Relaxed crystal structures

CeOSe (P4/nmm), relaxed in r2SCAN:
{"group": "P4/nmm", "origin": 2, "cell": {"a": 3.94, "c": 7.014}, "sites": [["Ce", "2c", 0.25, 0.25, 0.1801], ["O", "2a", 0.75, 0.25, 0], ["Se", "2c", 0.25, 0.25, 0.6334]]}

AcOSe (Cmce), relaxed in r2SCAN:
{"group": "Cmce", "cell": {"a": 14.164, "b": 6.255, "c": 6.253}, "sites": [["Ac", "8d", 0.3351, 0, 0], ["O", "8e", 0.25, 0.2544, 0.25], ["Se", "8f", 0, 0.1352, 0.1356]]}

TaSiSe (P4/nmm), relaxed in r2SCAN:
{"group": "P4/nmm", "origin": 2, "cell": {"a": 3.416, "c": 9.801}, "sites": [["Ta", "2c", 0.25, 0.25, 0.2019], ["Si", "2a", 0.75, 0.25, 0], ["Se", "2c", 0.25, 0.25, 0.6696]]}
